Relaxed structures: GaAs0.6875Sb0.3125/In0.0625Al0.8125Ga0.125As on In0.0625Al0.375Ga0.5625As(001)

Each layer is strained to the substrate's lattice, and an alloy is one quasirandom cell.

Bulk GaAs0.6875Sb0.3125, strained in its (001) plane (11 As, 16 Ga and 5 Sb atoms), relaxed in r2SCAN+rVV10:
32
Lattice="8.0384 0 0 0 8.0384 0 0 0 11.7841" pbc="T T T"
Ga 0.111 0.091 0.746
Ga 0.002 3.94 0.813
Ga 3.894 8.035 0.847
Ga 4.025 4.014 0.912
As 1.977 0.017 2.297
Sb 6.045 0.005 2.265
As 1.991 4.004 2.285
As 6.052 3.997 2.299
Ga 2.004 2.003 3.713
Ga 1.991 6.036 3.691
Ga 6.029 2.078 3.801
Ga 6.045 5.944 3.783
As 0.026 2.008 5.158
As 3.988 2.008 5.151
As 0.029 6.028 5.159
As 3.99 6.027 5.151
Ga 0.09 4.018 6.53
Ga 3.921 4.004 6.543
Ga 0.005 0.001 6.586
Ga 4.014 0.014 6.597
As 1.998 0.015 8.023
As 6.043 0.033 8.022
As 1.993 3.996 8.013
Sb 6.037 4.009 8.041
Ga 2.008 6.009 9.38
Ga 1.943 2.022 9.472
Ga 6.024 6.142 9.493
Ga 6.126 1.923 9.585
As 0.05 2.017 11.044
Sb 0.034 6.029 11.038
Sb 3.979 6.02 11.05
Sb 3.998 2.011 11.058

Bulk In0.0625Al0.8125Ga0.125As, strained in its (001) plane (13 Al, 16 As, 2 Ga and 1 In atoms), relaxed in r2SCAN+rVV10:
32
Lattice="8.0384 0 0 0 8.0384 0 0 0 11.3908" pbc="T T T"
In 0.001 -0.001 0.711
Al -0.001 4.021 0.712
Al 4.019 4.021 0.713
Al 4.019 8.036 0.713
As 2.007 4.019 2.136
As 6.029 4.017 2.137
As 2.107 0 2.221
As 5.934 0.003 2.219
Al 2.023 2.025 3.584
Al 6.015 2.025 3.587
Al 2.023 6.014 3.579
Ga 6.015 6.015 3.586
As 0 2.013 4.983
As 4.019 2.02 5.006
As 0.002 6.025 4.985
As 4.015 6.018 5.008
Al 4.021 0 6.406
Ga 8.037 0 6.407
Al 4.021 4.018 6.406
Al 8.036 4.018 6.408
As 2.013 -0.001 7.831
As 6.026 0 7.832
As 2.021 4.02 7.807
As 6.017 4.019 7.809
Al 2.026 2.024 9.231
Al 6.014 2.023 9.231
Al 2.025 6.015 9.23
Al 6.013 6.015 9.231
As 0 2.108 10.593
As 0 5.932 10.592
As 4.021 2.008 10.679
As 4.019 6.029 10.677

A superlattice of the two layers (19 Al, 42 As, 27 Ga, 2 In and 6 Sb atoms), relaxed in r2SCAN:
96
Lattice="8.0384 0 0 0 8.0384 0 0 0 34.7696" pbc="T T T"
Ga 0.071 8.035 0.718
Ga 3.937 8.035 0.722
Ga 0 4.023 0.834
Ga 4.018 4.02 0.871
As 2.006 8.034 2.202
Sb 6.023 8.031 2.247
As 2.003 4.025 2.271
As 6.034 4.02 2.284
Ga 2.007 1.986 3.647
Ga 2.015 6.053 3.665
Ga 6.029 2.083 3.764
Ga 6.022 5.948 3.78
As 0.034 2.003 5.114
As 3.983 2.005 5.117
As 0.035 6.035 5.122
As 3.984 6.032 5.162
Ga 0.095 4.017 6.494
Ga 3.919 3.994 6.534
Ga 0.006 0.002 6.554
Ga 4.013 0.025 6.591
As 1.989 0.019 8.007
As 6.051 0.034 8.005
As 1.987 3.993 8.003
Sb 6.045 4.005 8.028
Ga 2.004 6.014 9.369
Ga 1.937 2.017 9.466
Ga 6.031 6.145 9.484
Ga 6.135 1.914 9.579
Sb 3.997 1.993 11.046
Sb 0.038 6.036 11.045
Sb 3.979 6.039 11.038
As 0.052 2.008 11.051
Ga 0.119 0.092 12.563
Ga 0.002 3.935 12.597
Ga 4.027 4.014 12.653
Ga 3.886 8.036 12.659
As 2.014 3.999 14.043
As 1.979 0.02 14.143
Sb 6.045 0.012 14.079
As 6.032 3.994 14.055
Ga 2.027 2.048 15.535
Ga 2.003 5.991 15.495
Ga 6.008 2.105 15.596
Ga 6.034 5.921 15.558
As 0.014 2.132 16.933
As 0.017 5.905 16.925
As 4.003 2.032 17.019
As 4.003 6.004 16.968
Al 3.999 4.032 18.443
Al 4.017 8.024 18.399
In 8.037 8.036 18.406
Al 0.018 4.022 18.459
As 2.012 4.022 19.89
As 6.024 4.022 19.855
As 2.109 8.034 19.924
As 5.929 8.037 19.92
Al 2.027 2.013 21.31
Al 6.011 2.022 21.3
Al 2.024 6.025 21.313
Ga 6.014 6.019 21.311
As 4.022 2.017 22.735
As 8.036 2.01 22.705
As 0.001 6.028 22.716
As 4.016 6.021 22.742
Al 4.022 0.001 24.143
Ga 8.035 0.002 24.14
Al 4.021 4.017 24.14
Al 8.036 4.016 24.138
As 2.019 4.019 25.546
As 6.018 4.018 25.548
As 2.012 0.001 25.568
As 6.025 0.001 25.568
Al 2.025 2.022 26.974
Al 6.014 2.019 26.971
Al 2.024 6.017 26.972
Al 6.014 6.019 26.97
As 8.036 2.099 28.339
As 8.036 5.941 28.339
As 4.023 2.001 28.423
As 4.021 6.037 28.42
Al 4.027 4.021 29.835
Al 8.027 4.02 29.836
In 0.002 0 29.87
Al 4.019 8.036 29.865
As 2.008 4.016 31.235
As 6.026 4.014 31.275
As 2.112 0 31.388
As 5.93 0.003 31.386
Al 6.01 2.037 32.748
Al 2.026 2.058 32.716
Al 2.024 5.977 32.707
Ga 6.011 6.001 32.745
As 0.013 2.041 34.124
As 0.016 5.997 34.12
As 4.003 2.059 34.16
As 3.998 5.977 34.157
